Relaxed point defects in OsSSe (Pmn21)

Each is one defect in a periodic cell, named by the atoms that it adds and removes. Nearby atoms may have rearranged, and its site needn't be the most stable one. Unless it was free, the lattice is the bulk crystal's, which may come from another functional.

Os in place of one Se atom (Os17S16Se15, charge -1, atomic moments summing to 1 μB), loosely relaxed in r2SCAN:
48
Lattice="0 -9.4737 0 7.4156 -4.7368 -5.8186 7.4156 -4.7368 5.8186" pbc="T T T"
Os 7.413 -8.213 -5.813
S 7.417 -12.092 -3.601
S 7.42 -7.271 -3.644
Os 5.538 -10.707 -2.906
Os 9.286 -10.709 -2.91
Os 5.58 -5.96 -2.899
Os 9.258 -5.98 -2.89
Os 7.422 -13.946 -2.339
Se 11.12 -14.027 -2.187
Se 3.688 -9.288 -2.2
Se 7.414 -9.292 -2.2
Se 11.128 -9.289 -2.201
Se 3.708 -4.549 -2.193
S 12.987 -16.4 -0.758
S 5.56 -11.671 -0.766
S 9.265 -11.673 -0.767
S 1.839 -6.921 -0.751
S 5.566 -6.931 -0.756
S 9.262 -6.935 -0.75
S 1.857 -2.188 -0.755
S 12.972 -11.661 -0.75
Os 7.413 -12.959 -0.038
Os 11.115 -12.958 -0.007
Os 3.704 -8.211 -0.001
Os 7.412 -8.229 0
Os 11.127 -8.222 -0.009
Os 3.714 -3.481 -0.004
Se 9.258 -14.394 0.705
Se 12.978 -14.393 0.722
Se 1.861 -9.652 0.712
Se 5.558 -9.656 0.714
Se 9.273 -9.662 0.71
Se 12.972 -9.656 0.701
Se 1.853 -4.915 0.718
Se 5.571 -4.924 0.71
S 7.415 -12.015 2.149
S 11.092 -12.033 2.153
S 3.708 -7.276 2.159
S 7.412 -7.29 2.158
S 11.123 -7.278 2.155
S 3.746 -2.569 2.154
Os 5.565 -10.718 2.905
Os 9.269 -10.718 2.91
Os 5.563 -5.994 2.912
Os 9.267 -5.998 2.908
Se 7.416 -14.034 3.624
Se 7.415 -9.281 3.63
Os 7.411 -12.968 5.785

Os in place of one Se atom (Os17S16Se15, charge -3, atomic moments summing to 1 μB), loosely relaxed in r2SCAN:
48
Lattice="0 -9.4737 0 7.4156 -4.7368 -5.8186 7.4156 -4.7368 5.8186" pbc="T T T"
S 7.41 -7.276 -3.711
S 7.423 -12.098 -3.592
Os 5.575 -6.117 -2.968
Os 9.259 -6.127 -2.964
Os 5.534 -10.701 -2.917
Os 9.293 -10.696 -2.92
Se 11.052 -14.057 -2.188
Se 7.411 -9.367 -2.224
Se 3.674 -9.3 -2.182
Se 11.151 -9.304 -2.178
Se 3.76 -4.574 -2.186
S 9.268 -7.152 -0.942
S 5.56 -7.13 -0.935
Os 7.422 -5.716 -0.884
S 12.998 -16.378 -0.752
S 5.596 -11.712 -0.816
S 9.23 -11.71 -0.814
S 12.955 -11.684 -0.768
S 1.866 -2.215 -0.778
S 1.836 -6.904 -0.745
Os 7.413 -8.302 -0.055
Os 11.11 -12.94 -0.023
Os 3.667 -8.169 0.035
Os 11.16 -8.182 0.024
Os 3.715 -3.472 -0.027
Os 7.415 -12.737 0.106
Se 12.968 -14.372 0.721
Se 5.5 -9.652 0.73
Se 9.329 -9.65 0.729
Se 1.86 -4.899 0.717
Se 9.211 -14.291 0.77
Se 1.82 -9.611 0.782
Se 13.025 -9.593 0.797
Se 5.638 -4.82 0.77
S 11.103 -11.982 2.1
S 7.413 -7.311 2.148
S 3.74 -2.522 2.107
S 7.418 -11.916 2.198
S 11.129 -7.258 2.162
S 3.716 -7.242 2.153
Os 5.551 -10.697 2.93
Os 9.281 -10.692 2.929
Os 5.574 -6.004 2.929
Os 9.251 -6.007 2.931
Se 7.414 -9.27 3.631
Se 7.417 -14.038 3.656
Os 7.423 -12.923 5.789
Os 7.412 -8.219 5.814

Os in place of one Se atom (Os17S16Se15, charge -5, atomic moments summing to 0.9 μB), loosely relaxed in r2SCAN:
48
Lattice="0 -9.4737 0 7.4156 -4.7368 -5.8186 7.4156 -4.7368 5.8186" pbc="T T T"
S 7.412 -7.252 -3.712
S 7.427 -12.099 -3.586
Os 5.574 -6.102 -2.97
Os 9.261 -6.124 -2.971
Os 5.529 -10.709 -2.916
Os 9.298 -10.684 -2.925
Se 11.044 -14.076 -2.174
Se 7.407 -9.384 -2.204
Se 3.671 -9.311 -2.174
Se 11.16 -9.308 -2.177
Se 3.769 -4.582 -2.179
S 5.561 -7.173 -0.963
S 9.26 -7.183 -0.969
S 12.999 -16.395 -0.759
S 5.592 -11.724 -0.826
S 9.234 -11.72 -0.828
S 12.951 -11.69 -0.767
S 1.831 -6.915 -0.758
Os 7.417 -5.725 -0.827
S 1.864 -2.223 -0.78
Os 14.824 -12.955 -0.002
Os 11.11 -12.939 -0.019
Os 7.409 -8.335 -0.04
Os 3.656 -8.178 0.035
Os 11.173 -8.198 0.024
Os 3.72 -3.477 -0.03
Os 7.419 -12.702 0.103
Se 12.966 -14.364 0.736
Se 9.336 -9.636 0.738
Se 1.859 -4.89 0.724
Se 9.19 -14.292 0.756
Se 1.817 -9.591 0.8
Se 5.494 -9.636 0.751
Se 13.035 -9.581 0.805
Se 5.666 -4.822 0.755
S 11.108 -11.948 2.079
S 7.417 -7.299 2.148
S 3.723 -7.211 2.128
S 11.117 -7.248 2.149
S 3.734 -2.514 2.098
S 7.421 -11.868 2.171
Os 5.544 -10.702 2.937
Os 9.288 -10.683 2.938
Os 5.579 -6.017 2.936
Os 9.251 -6.02 2.936
Se 7.41 -9.274 3.64
Se 7.414 -14.047 3.652
Os 7.422 -12.919 5.79

Os in place of one S atom (Os17S15Se16, charge +2), loosely relaxed in r2SCAN:
48
Lattice="0 -9.4737 0 7.4156 -4.7368 -5.8186 7.4156 -4.7368 5.8186" pbc="T T T"
Os 7.421 -12.856 -5.755
S 7.422 -7.273 -3.684
Os 7.408 -12.123 -3.532
Os 5.58 -10.736 -2.976
Os 9.245 -10.741 -2.949
Os 5.544 -5.994 -2.934
Os 9.293 -5.998 -2.929
Se 7.419 -14.051 -2.172
Se 11.12 -13.994 -2.216
Se 3.691 -9.225 -2.216
Se 7.412 -9.243 -2.229
Se 11.137 -9.231 -2.211
Se 3.713 -4.523 -2.224
S 12.952 -16.348 -0.777
S 12.985 -11.63 -0.774
S 1.883 -6.874 -0.786
S 5.562 -6.896 -0.766
S 9.27 -6.893 -0.765
S 1.851 -2.158 -0.777
S 5.537 -11.616 -0.733
S 9.288 -11.612 -0.735
Os 7.42 -12.914 0.03
Os 11.126 -12.917 -0.017
Os 3.701 -8.183 -0.021
Os 7.416 -8.196 -0.022
Os 11.13 -8.181 -0.02
Os 3.697 -3.449 -0.016
Se 9.274 -14.37 0.701
Se 12.978 -14.359 0.672
Se 1.873 -9.639 0.695
Se 5.558 -9.628 0.691
Se 9.276 -9.626 0.693
Se 12.965 -9.636 0.69
Se 1.85 -4.893 0.679
Se 5.557 -4.896 0.699
S 11.125 -11.994 2.138
S 3.716 -7.279 2.141
S 7.415 -7.266 2.138
S 11.116 -7.278 2.135
S 3.719 -2.528 2.144
S 7.417 -11.992 2.16
Os 5.558 -10.705 2.884
Os 9.27 -10.696 2.888
Os 5.553 -5.972 2.894
Os 9.278 -5.97 2.89
Se 7.418 -14.016 3.599
Se 7.416 -9.248 3.588
Os 7.411 -8.189 5.796

Os in place of one S atom (Os17S15Se16, charge +4), loosely relaxed in r2SCAN:
48
Lattice="0 -9.4737 0 7.4156 -4.7368 -5.8186 7.4156 -4.7368 5.8186" pbc="T T T"
Os 7.413 -12.891 -5.807
Os 7.416 -8.344 -5.755
Os 7.409 -11.127 -4.295
S 7.425 -7.313 -3.626
Os 9.269 -10.764 -2.911
Os 5.524 -10.742 -2.916
Os 5.592 -5.969 -2.896
Os 9.271 -5.971 -2.911
Se 7.418 -14.073 -2.17
Se 11.102 -13.995 -2.211
Se 11.141 -9.256 -2.2
Se 3.673 -9.227 -2.21
Se 3.728 -4.54 -2.21
Se 7.413 -9.241 -2.139
S 12.891 -16.405 -0.808
S 1.933 -6.924 -0.804
S 5.544 -11.615 -0.745
S 9.289 -11.631 -0.747
S 12.985 -11.64 -0.746
S 5.563 -6.893 -0.722
S 9.281 -6.899 -0.73
S 1.849 -2.175 -0.745
Os 7.407 -12.933 -0.05
Os 11.096 -12.921 -0.013
Os 3.713 -8.208 -0.008
Os 7.419 -8.208 0.033
Os 11.124 -8.22 -0.006
Os 3.743 -3.46 -0.004
Se 9.267 -14.39 0.704
Se 12.858 -14.368 0.669
Se 1.857 -9.653 0.714
Se 9.265 -9.654 0.72
Se 12.994 -9.659 0.708
Se 5.568 -9.641 0.718
Se 1.966 -4.917 0.659
Se 5.575 -4.917 0.704
S 7.42 -12.015 2.152
S 11.128 -12.014 2.153
S 3.74 -7.314 2.165
S 7.418 -7.281 2.187
S 11.104 -7.331 2.171
S 3.711 -2.57 2.168
Os 5.533 -10.726 2.897
Os 9.27 -10.73 2.907
Os 5.564 -5.982 2.912
Os 9.276 -5.98 2.917
Se 7.415 -14.004 3.576
Se 7.407 -9.303 3.622

Se in place of one Os atom (Os15S16Se17, charge +2, atomic moments summing to 1.6 μB), loosely relaxed in r2SCAN:
48
Lattice="0 -9.4737 0 7.4156 -4.7368 -5.8186 7.4156 -4.7368 5.8186" pbc="T T T"
Se 7.427 -12.682 -5.655
S 7.422 -7.311 -3.664
S 7.413 -11.964 -3.466
Os 5.554 -10.731 -2.905
Os 9.279 -10.725 -2.904
Os 5.566 -6.003 -2.912
Os 9.281 -5.997 -2.929
Se 7.422 -14.067 -2.178
Se 11.102 -14.002 -2.223
Se 3.703 -9.291 -2.221
Se 7.417 -9.268 -2.201
Se 11.135 -9.289 -2.218
Se 3.731 -4.546 -2.219
S 12.695 -16.262 -0.807
S 12.981 -11.7 -0.774
S 2.11 -6.831 -0.808
S 1.871 -2.24 -0.775
S 5.556 -11.669 -0.744
S 9.277 -11.661 -0.744
S 5.587 -6.927 -0.74
S 9.25 -6.918 -0.749
Os 7.417 -12.967 -0.003
Os 11.118 -12.96 -0.01
Os 3.734 -8.222 -0.023
Os 7.416 -8.226 -0.004
Os 11.113 -8.223 -0.012
Os 3.721 -3.501 -0.009
Se 9.276 -14.406 0.708
Se 12.968 -14.396 0.71
Se 1.953 -9.759 0.68
Se 5.573 -9.692 0.7
Se 9.262 -9.677 0.696
Se 12.88 -9.732 0.711
Se 1.865 -4.927 0.716
Se 5.57 -4.937 0.71
S 11.134 -12.051 2.157
S 7.419 -12.037 2.163
S 3.722 -7.308 2.16
S 7.422 -7.313 2.16
S 11.121 -7.309 2.168
S 3.708 -2.582 2.155
Os 5.545 -10.731 2.902
Os 9.29 -10.731 2.893
Os 5.575 -6.012 2.899
Os 9.272 -6.014 2.894
Se 7.426 -14.062 3.583
Se 7.42 -9.305 3.599
Os 7.418 -8.248 5.802

Se in place of one Os atom (Os15S16Se17, charge -2), loosely relaxed in r2SCAN:
48
Lattice="0 -9.4737 0 7.4156 -4.7368 -5.8186 7.4156 -4.7368 5.8186" pbc="T T T"
Os 7.415 -8.245 -5.798
S 7.394 -12.07 -3.698
S 7.416 -7.296 -3.657
Os 5.561 -10.727 -2.915
Os 9.262 -10.724 -2.917
Os 5.566 -6.029 -2.893
Os 9.271 -6.02 -2.912
Se 11.072 -14.001 -2.211
Se 3.698 -9.32 -2.188
Se 7.412 -9.309 -2.201
Se 11.134 -9.329 -2.179
Se 3.76 -4.534 -2.205
Se 7.414 -14.075 -2.131
S 12.582 -16.193 -0.765
S 5.596 -11.688 -0.76
S 9.226 -11.684 -0.76
S 9.249 -6.96 -0.751
S 2.223 -6.795 -0.781
S 12.955 -11.661 -0.725
S 5.588 -6.96 -0.739
S 1.872 -2.185 -0.721
Os 11.086 -12.931 0.009
Os 7.414 -8.262 -0.005
Os 11.102 -8.257 0.027
Os 3.748 -8.241 0.017
Os 3.74 -3.464 0.016
Os 7.415 -12.987 0.051
Se 9.269 -14.411 0.743
Se 1.776 -9.667 0.708
Se 5.58 -9.706 0.708
Se 9.261 -9.699 0.708
Se 13.073 -9.638 0.729
Se 1.917 -4.867 0.746
Se 5.571 -4.944 0.749
Se 12.911 -14.326 0.753
S 3.698 -2.535 2.15
S 7.42 -12.055 2.195
S 11.146 -12.005 2.151
S 3.707 -7.318 2.177
S 7.424 -7.342 2.183
S 11.128 -7.32 2.178
Os 5.501 -10.714 2.898
Os 9.331 -10.712 2.897
Os 5.563 -6.04 2.912
Os 9.269 -6.032 2.904
Se 7.418 -14.112 3.662
Se 7.421 -9.365 3.664
Se 7.409 -11.882 5.48

Se in place of one Os atom (Os15S16Se17, charge +1, atomic moments summing to 0.7 μB), loosely relaxed in r2SCAN:
48
Lattice="0 -9.4737 0 7.4156 -4.7368 -5.8186 7.4156 -4.7368 5.8186" pbc="T T T"
Se 7.423 -12.745 -5.672
S 7.423 -7.313 -3.664
S 7.41 -11.971 -3.48
Os 5.555 -10.73 -2.903
Os 9.278 -10.725 -2.907
Os 5.566 -6.012 -2.904
Os 9.278 -5.992 -2.922
Se 7.418 -14.084 -2.159
Se 11.105 -14.005 -2.222
Se 3.704 -9.295 -2.208
Se 7.419 -9.271 -2.199
Se 11.132 -9.289 -2.209
Se 3.736 -4.55 -2.215
S 12.742 -16.267 -0.809
S 12.978 -11.707 -0.772
S 2.075 -6.842 -0.82
S 1.871 -2.251 -0.779
S 5.557 -11.671 -0.743
S 9.273 -11.662 -0.748
S 5.574 -6.933 -0.736
S 9.254 -6.916 -0.747
Os 7.416 -12.966 0.003
Os 11.119 -12.962 -0.013
Os 3.744 -8.214 -0.02
Os 7.419 -8.22 -0.004
Os 11.106 -8.229 -0.005
Os 3.721 -3.503 -0.008
Se 9.274 -14.401 0.717
Se 12.967 -14.402 0.707
Se 1.929 -9.751 0.692
Se 5.582 -9.68 0.695
Se 9.272 -9.663 0.692
Se 12.898 -9.723 0.723
Se 1.866 -4.935 0.708
Se 5.57 -4.932 0.722
S 7.418 -11.995 2.146
S 11.129 -12.042 2.151
S 3.72 -7.303 2.157
S 7.421 -7.309 2.16
S 11.125 -7.305 2.164
S 3.707 -2.572 2.15
Os 5.543 -10.718 2.883
Os 9.29 -10.71 2.881
Os 5.569 -6.014 2.907
Os 9.276 -6.02 2.902
Se 7.428 -14.063 3.584
Se 7.416 -9.298 3.596
Os 7.418 -8.25 5.8

Se in place of one Os atom (Os15S16Se17, charge -1, atomic moments summing to 0.7 μB), loosely relaxed in r2SCAN:
48
Lattice="0 -9.4737 0 7.4156 -4.7368 -5.8186 7.4156 -4.7368 5.8186" pbc="T T T"
Os 7.413 -8.253 -5.809
S 7.414 -7.303 -3.659
S 7.412 -11.99 -3.606
Os 5.555 -10.712 -2.908
Os 9.273 -10.708 -2.909
Os 5.558 -6.026 -2.901
Os 9.278 -6.019 -2.919
Se 11.077 -13.999 -2.215
Se 3.689 -9.311 -2.195
Se 7.415 -9.285 -2.197
Se 11.141 -9.307 -2.19
Se 3.748 -4.541 -2.209
Se 7.417 -14.097 -2.141
S 12.604 -16.209 -0.781
S 5.585 -11.678 -0.755
S 9.24 -11.67 -0.752
S 2.19 -6.81 -0.793
S 12.957 -11.662 -0.729
S 5.584 -6.951 -0.741
S 9.25 -6.945 -0.746
S 1.875 -2.192 -0.725
Os 7.413 -12.979 0.029
Os 11.089 -12.94 0.003
Os 3.745 -8.234 0.001
Os 7.417 -8.245 -0.001
Os 11.1 -8.248 0.015
Os 3.737 -3.474 0.009
Se 9.266 -14.411 0.731
Se 12.92 -14.343 0.737
Se 1.802 -9.697 0.693
Se 5.582 -9.7 0.706
Se 9.266 -9.691 0.71
Se 13.037 -9.686 0.703
Se 1.906 -4.878 0.736
Se 5.571 -4.942 0.732
S 7.411 -12.049 2.196
S 11.138 -12.022 2.153
S 3.712 -7.312 2.169
S 7.419 -7.324 2.171
S 11.128 -7.315 2.174
S 3.706 -2.546 2.15
Os 5.521 -10.704 2.905
Os 9.308 -10.719 2.901
Os 5.568 -6.024 2.906
Os 9.267 -6.03 2.898
Se 7.422 -14.09 3.638
Se 7.422 -9.327 3.637
Se 7.414 -12.037 5.686

S in place of one Os atom (Os15S17Se16, charge -2), loosely relaxed in r2SCAN:
48
Lattice="0 -9.4737 0 7.4156 -4.7368 -5.8186 7.4156 -4.7368 5.8186" pbc="T T T"
Os 7.42 -8.251 -5.813
S 7.399 -12.103 -3.695
S 7.42 -7.303 -3.666
Os 5.57 -10.739 -2.919
Os 9.263 -10.74 -2.925
Os 5.571 -6.025 -2.911
Os 9.273 -6.019 -2.924
Se 7.419 -14.05 -2.161
Se 11.081 -14.011 -2.218
Se 3.703 -9.322 -2.199
Se 7.42 -9.318 -2.212
Se 11.137 -9.33 -2.193
Se 3.756 -4.545 -2.215
S 12.684 -16.23 -0.764
S 5.597 -11.69 -0.762
S 9.234 -11.686 -0.764
S 5.588 -6.96 -0.751
S 9.261 -6.959 -0.76
S 2.15 -6.823 -0.78
S 12.964 -11.661 -0.731
S 1.876 -2.186 -0.727
Os 7.42 -12.991 0.037
Os 11.095 -12.941 0.001
Os 7.423 -8.263 -0.014
Os 11.13 -8.253 0.012
Os 3.734 -8.238 0.004
Os 3.741 -3.476 0.005
Se 9.274 -14.418 0.73
Se 12.925 -14.347 0.734
Se 1.769 -9.67 0.692
Se 5.577 -9.706 0.699
Se 9.277 -9.696 0.699
Se 13.084 -9.651 0.706
Se 1.909 -4.893 0.724
Se 5.575 -4.949 0.735
S 11.151 -12.019 2.147
S 3.698 -2.546 2.146
S 7.425 -12.069 2.193
S 3.709 -7.323 2.163
S 7.425 -7.346 2.172
S 11.142 -7.324 2.168
Os 5.506 -10.717 2.896
Os 9.33 -10.721 2.888
Os 5.57 -6.039 2.899
Os 9.272 -6.036 2.891
Se 7.424 -9.356 3.645
Se 7.426 -14.108 3.663
S 7.401 -11.846 5.403

S in place of one Os atom (Os15S17Se16, charge +1, atomic moments summing to 0.9 μB), loosely relaxed in r2SCAN:
48
Lattice="0 -9.4737 0 7.4156 -4.7368 -5.8186 7.4156 -4.7368 5.8186" pbc="T T T"
S 7.435 -12.492 -5.414
S 7.423 -7.317 -3.679
S 7.418 -11.967 -3.49
Os 5.55 -10.736 -2.91
Os 9.285 -10.726 -2.909
Os 5.563 -6.017 -2.924
Os 9.277 -5.999 -2.94
Se 7.418 -14.081 -2.165
Se 11.096 -14.005 -2.236
Se 3.694 -9.302 -2.221
Se 7.418 -9.273 -2.206
Se 11.147 -9.298 -2.22
Se 3.741 -4.552 -2.226
S 12.704 -16.261 -0.82
S 12.973 -11.708 -0.775
S 9.258 -6.929 -0.758
S 2.094 -6.847 -0.824
S 1.874 -2.241 -0.775
S 5.563 -11.677 -0.749
S 9.269 -11.667 -0.75
S 5.583 -6.94 -0.747
Os 7.416 -12.977 0.004
Os 11.11 -12.963 -0.019
Os 3.713 -8.231 -0.033
Os 7.42 -8.229 -0.009
Os 11.14 -8.237 -0.02
Os 3.728 -3.5 -0.017
Se 9.271 -14.409 0.715
Se 12.956 -14.411 0.693
Se 1.884 -9.731 0.659
Se 5.576 -9.689 0.693
Se 9.278 -9.675 0.691
Se 12.934 -9.715 0.688
Se 1.876 -4.941 0.699
Se 5.573 -4.939 0.719
S 11.132 -12.05 2.144
S 3.704 -2.576 2.142
S 7.416 -12.038 2.171
S 3.718 -7.314 2.151
S 7.423 -7.311 2.156
S 11.128 -7.318 2.159
Os 5.541 -10.723 2.885
Os 9.29 -10.721 2.891
Os 5.58 -6.023 2.897
Os 9.267 -6.026 2.889
Se 7.416 -9.307 3.594
Se 7.427 -14.064 3.67
Os 7.417 -8.261 5.795

S in place of one Os atom (Os15S17Se16, charge -1, atomic moments summing to 0.8 μB), loosely relaxed in r2SCAN:
48
Lattice="0 -9.4737 0 7.4156 -4.7368 -5.8186 7.4156 -4.7368 5.8186" pbc="T T T"
S 7.415 -12.042 -3.659
S 7.423 -7.309 -3.667
Os 5.565 -10.735 -2.922
Os 9.271 -10.724 -2.925
Os 5.567 -6.031 -2.916
Os 9.279 -6.017 -2.927
Se 7.419 -14.073 -2.166
Se 11.09 -14.009 -2.222
Se 3.699 -9.319 -2.205
Se 7.417 -9.302 -2.21
Se 11.145 -9.316 -2.203
Se 3.754 -4.549 -2.218
S 12.684 -16.24 -0.778
S 5.587 -11.685 -0.762
S 9.248 -11.677 -0.764
S 5.582 -6.955 -0.751
S 9.261 -6.949 -0.757
S 2.131 -6.831 -0.793
S 12.964 -11.658 -0.734
S 1.877 -2.188 -0.732
Os 7.418 -12.982 0.018
Os 11.098 -12.951 -0.005
Os 7.424 -8.252 -0.01
Os 3.723 -8.239 -0.01
Os 11.131 -8.25 -0.001
Os 0.002 -3.516 -0.001
Os 3.738 -3.484 0
Se 9.271 -14.419 0.717
Se 12.934 -14.355 0.724
Se 1.79 -9.695 0.686
Se 5.581 -9.702 0.699
Se 9.281 -9.692 0.697
Se 13.057 -9.684 0.694
Se 1.9 -4.89 0.721
Se 5.576 -4.949 0.722
S 11.14 -12.031 2.147
S 3.704 -2.556 2.147
S 7.424 -12.064 2.193
S 3.707 -7.32 2.156
S 7.425 -7.329 2.161
S 11.136 -7.322 2.163
Os 5.527 -10.719 2.901
Os 9.311 -10.722 2.896
Os 5.574 -6.032 2.892
Os 9.269 -6.029 2.887
Se 7.424 -14.091 3.643
Se 7.421 -9.325 3.623
S 7.421 -11.948 5.616

Se in place of one Os atom (Os31S32Se33, charge +4), relaxed in r2SCAN:
96
Lattice="7.4156 9.4737 0 7.4156 -9.4737 0 7.4156 0 -11.6373" pbc="T T T"
Se 14.832 -8.166 -11.568
Se 12.981 -4.902 -10.91
Se 16.683 -4.901 -10.909
Se 9.413 -0.263 -10.9
Se 20.251 -0.263 -10.899
Se 12.995 -0.195 -10.928
Se 16.67 -0.195 -10.928
Se 12.975 4.545 -10.925
Se 16.688 4.546 -10.925
S 11.138 -2.568 -9.466
S 18.526 -2.568 -9.466
S 14.832 -2.545 -9.475
S 11.138 2.178 -9.458
S 14.831 2.187 -9.469
S 18.526 2.177 -9.458
S 14.831 6.91 -9.468
S 14.832 -7.201 -9.29
Os 12.961 -5.982 -8.712
Os 12.977 -1.252 -8.73
Os 16.687 -1.253 -8.73
Os 9.276 -1.242 -8.731
Os 9.286 3.491 -8.712
Os 12.976 3.488 -8.727
Os 16.688 3.487 -8.727
Os 12.972 8.232 -8.73
Se 11.108 -4.531 -8.009
Se 14.832 -4.521 -8.003
Se 7.417 0.176 -7.986
Se 11.131 0.193 -8.006
Se 14.833 0.188 -8.013
Se 18.532 0.193 -8.006
Se 11.139 4.943 -8.009
Se 14.832 4.928 -8.012
S 9.271 -2.172 -6.558
S 12.977 -2.179 -6.564
S 16.687 -2.179 -6.564
S 12.979 2.556 -6.562
S 16.685 2.556 -6.562
S 12.977 7.302 -6.557
S 12.966 -6.9 -6.54
S 9.281 2.573 -6.539
Os 11.123 -8.212 -5.82
Os 7.416 -3.474 -5.82
Os 11.121 -3.477 -5.819
Os 14.832 -3.476 -5.819
Os 7.416 1.264 -5.811
Os 11.125 1.262 -5.82
Os 14.832 1.256 -5.819
Os 11.128 5.997 -5.818
Se 9.268 -4.925 -5.117
Se 12.977 -4.92 -5.107
Se 5.561 -0.18 -5.109
Se 9.271 -0.18 -5.109
Se 12.968 -0.193 -5.127
Se 16.696 -0.193 -5.127
Se 12.98 4.548 -5.117
Se 9.271 4.554 -5.107
S 11.135 -7.292 -3.669
S 11.112 -2.563 -3.669
S 14.832 -2.566 -3.671
S 7.416 -2.549 -3.66
S 7.416 2.189 -3.657
S 11.113 2.182 -3.669
S 14.832 2.188 -3.676
S 11.136 6.911 -3.669
Os 9.286 -5.998 -2.904
Os 5.558 -1.257 -2.912
Os 9.274 -1.257 -2.912
Os 12.962 -1.255 -2.921
Os 5.56 3.483 -2.907
Os 9.272 3.484 -2.907
Os 12.962 3.476 -2.904
Os 9.285 8.219 -2.921
Se 14.832 0.127 -2.292
Se 7.416 -4.543 -2.204
Se 11.144 -4.518 -2.214
Se 3.717 0.198 -2.214
Se 7.416 0.184 -2.201
Se 11.115 0.198 -2.214
Se 7.416 4.921 -2.2
Se 11.104 4.956 -2.214
S 9.502 -6.806 -0.799
S 12.983 -2.216 -0.772
S 12.747 2.669 -0.798
S 9.265 7.256 -0.773
S 5.557 -2.178 -0.75
S 9.275 -2.178 -0.749
S 5.588 2.558 -0.746
S 9.244 2.558 -0.746
Os 3.705 -3.475 -0.002
Os 7.416 -3.489 -0.004
Os 11.127 -3.475 -0.002
Os 3.703 1.265 -0.006
Os 7.417 1.255 -0.002
Os 11.13 1.265 -0.007
Os 7.416 6.003 -0.006

S in place of one Os atom (Os31S33Se32, charge +4), loosely relaxed in r2SCAN:
96
Lattice="7.4156 9.4737 0 7.4156 -9.4737 0 7.4156 0 -11.6373" pbc="T T T"
S 14.833 -8.176 -11.516
Se 12.983 -4.907 -10.919
Se 16.681 -4.906 -10.919
Se 9.383 -0.245 -10.899
Se 12.989 -0.193 -10.928
Se 16.676 -0.193 -10.928
Se 20.279 -0.246 -10.898
Se 12.973 4.543 -10.926
Se 16.691 4.543 -10.926
S 11.138 -2.566 -9.468
S 18.527 -2.567 -9.468
S 14.832 -2.543 -9.475
S 11.133 2.177 -9.459
S 14.831 2.187 -9.469
S 18.531 2.177 -9.459
S 14.832 6.907 -9.47
S 14.832 -7.208 -9.324
Os 12.965 -5.987 -8.722
Os 12.976 -1.25 -8.729
Os 16.689 -1.251 -8.729
Os 9.273 -1.238 -8.736
Os 9.283 3.486 -8.722
Os 12.975 3.487 -8.727
Os 16.689 3.486 -8.727
Os 12.975 8.236 -8.735
Se 11.112 -4.534 -8.01
Se 14.832 -4.524 -8.008
Se 7.417 0.181 -7.991
Se 11.129 0.194 -8.006
Se 14.833 0.189 -8.011
Se 18.535 0.194 -8.006
Se 11.136 4.94 -8.009
Se 14.833 4.926 -8.012
S 9.273 -2.173 -6.56
S 12.977 -2.18 -6.564
S 16.686 -2.18 -6.564
S 12.979 2.555 -6.56
S 16.685 2.555 -6.56
S 12.975 7.301 -6.56
S 12.967 -6.902 -6.545
S 9.281 2.572 -6.545
Os 11.123 -8.212 -5.82
Os 7.416 -3.475 -5.82
Os 11.121 -3.479 -5.818
Os 14.832 -3.478 -5.82
Os 7.416 1.264 -5.816
Os 11.125 1.262 -5.82
Os 14.832 1.254 -5.815
Os 11.127 5.995 -5.818
Se 9.269 -4.927 -5.114
Se 12.978 -4.922 -5.108
Se 5.561 -0.18 -5.11
Se 9.272 -0.18 -5.11
Se 12.969 -0.193 -5.122
Se 16.695 -0.193 -5.122
Se 12.979 4.546 -5.114
Se 9.271 4.552 -5.108
S 11.131 -7.296 -3.666
S 11.116 -2.563 -3.668
S 14.832 -2.564 -3.669
S 7.417 -2.549 -3.661
S 7.416 2.187 -3.658
S 11.117 2.178 -3.665
S 14.831 2.178 -3.667
S 11.132 6.911 -3.668
Os 9.282 -6.003 -2.897
Os 5.557 -1.256 -2.913
Os 9.276 -1.256 -2.913
Os 12.969 -1.254 -2.916
Os 5.558 3.479 -2.907
Os 9.274 3.48 -2.907
Os 12.966 3.471 -2.897
Os 9.279 8.22 -2.916
Se 7.416 -4.543 -2.202
Se 11.143 -4.519 -2.213
Se 14.832 0.136 -2.248
Se 3.711 0.196 -2.211
Se 7.416 0.182 -2.202
Se 11.122 0.196 -2.211
Se 7.416 4.918 -2.201
Se 11.105 4.955 -2.213
S 9.481 -6.814 -0.794
S 5.556 -2.175 -0.75
S 12.988 -2.214 -0.768
S 12.769 2.661 -0.792
S 9.26 7.258 -0.769
S 9.276 -2.175 -0.75
S 5.584 2.553 -0.746
S 9.248 2.553 -0.746
Os 3.704 -3.471 -0.002
Os 7.416 -3.485 -0.004
Os 11.128 -3.472 -0.002
Os 3.684 1.263 -0.004
Os 7.417 1.252 -0.002
Os 11.15 1.263 -0.004
Os 7.416 5.997 -0.006
